Relaxed crystal structures

As3Se2 (R-3m), relaxed in vdW-DF3-opt2:
{"group": "R-3m", "cell": {"a": 3.729, "c": 27.51}, "sites": [["As", "3a", 0, 0, 0], ["As", "6c", 0, 0, 0.1911], ["Se", "6c", 0, 0, 0.3919]]}

NaSn2As2 (R-3m), relaxed in vdW-DF3-opt2:
{"group": "R-3m", "cell": {"a": 4.041, "c": 27.569}, "sites": [["Na", "3a", 0, 0, 0], ["Sn", "6c", 0, 0, 0.2111], ["As", "6c", 0, 0, 0.4058]]}

KIn2As2 (R-3m), relaxed in vdW-DF3-opt2:
{"group": "R-3m", "cell": {"a": 4.311, "c": 27.936}, "sites": [["K", "3a", 0, 0, 0], ["In", "6c", 0, 0, 0.4484], ["As", "6c", 0, 0, 0.2524]]}

GeAs4 (R-3m), relaxed in vdW-DF3-opt2:
{"group": "R-3m", "cell": {"a": 3.839, "c": 23.451}, "sites": [["Ge", "3a", 0, 0, 0], ["As", "6c", 0, 0, 0.1995], ["As", "6c", 0, 0, 0.3984]]}

Sn3As2 (R-3m), relaxed in vdW-DF3-opt2:
{"group": "R-3m", "cell": {"a": 4.126, "c": 26.359}, "sites": [["Sn", "3a", 0, 0, 0], ["Sn", "6c", 0, 0, 0.2093], ["As", "6c", 0, 0, 0.4009]]}

PbSn2As2 (R-3m), relaxed in vdW-DF3-opt2:
{"group": "R-3m", "cell": {"a": 4.163, "c": 26.859}, "sites": [["Pb", "3a", 0, 0, 0], ["Sn", "6c", 0, 0, 0.2085], ["As", "6c", 0, 0, 0.405]]}

InSn2As2 (R-3m), relaxed in vdW-DF3-opt2:
{"group": "R-3m", "cell": {"a": 4.114, "c": 26.373}, "sites": [["In", "3a", 0, 0, 0], ["Sn", "6c", 0, 0, 0.2098], ["As", "6c", 0, 0, 0.4023]]}

Sn2GeAs2 (R-3m), relaxed in vdW-DF3-opt2:
{"group": "R-3m", "cell": {"a": 4.041, "c": 25.419}, "sites": [["Ge", "3a", 0, 0, 0], ["Sn", "6c", 0, 0, 0.2112], ["As", "6c", 0, 0, 0.3944]]}

As3Te2 (R-3m), relaxed in vdW-DF3-opt2:
{"group": "R-3m", "cell": {"a": 3.872, "c": 29.287}, "sites": [["As", "3a", 0, 0, 0], ["As", "6c", 0, 0, 0.189], ["Te", "6c", 0, 0, 0.395]]}

MgSn2As2 (R-3m), relaxed in vdW-DF-cx:
{"group": "R-3m", "cell": {"a": 4.052, "c": 25.131}, "sites": [["Mg", "3a", 0, 0, 0], ["Sn", "6c", 0, 0, 0.2111], ["As", "6c", 0, 0, 0.3967]]}

Pb2SnAs2 (R-3m), relaxed in vdW-DF3-opt2:
{"group": "R-3m", "cell": {"a": 4.216, "c": 27.207}, "sites": [["Sn", "3a", 0, 0, 0], ["Pb", "6c", 0, 0, 0.2139], ["As", "6c", 0, 0, 0.3951]]}

SbAs2Se2 (R-3m), relaxed in vdW-DF-cx:
{"group": "R-3m", "cell": {"a": 3.82, "c": 27.881}, "sites": [["Sb", "3a", 0, 0, 0], ["As", "6c", 0, 0, 0.1901], ["Se", "6c", 0, 0, 0.3965]]}

Sn2SbAs2 (R-3m), relaxed in vdW-DF3-opt2:
{"group": "R-3m", "cell": {"a": 4.091, "c": 26.457}, "sites": [["Sb", "3a", 0, 0, 0], ["Sn", "6c", 0, 0, 0.2069], ["As", "6c", 0, 0, 0.3991]]}
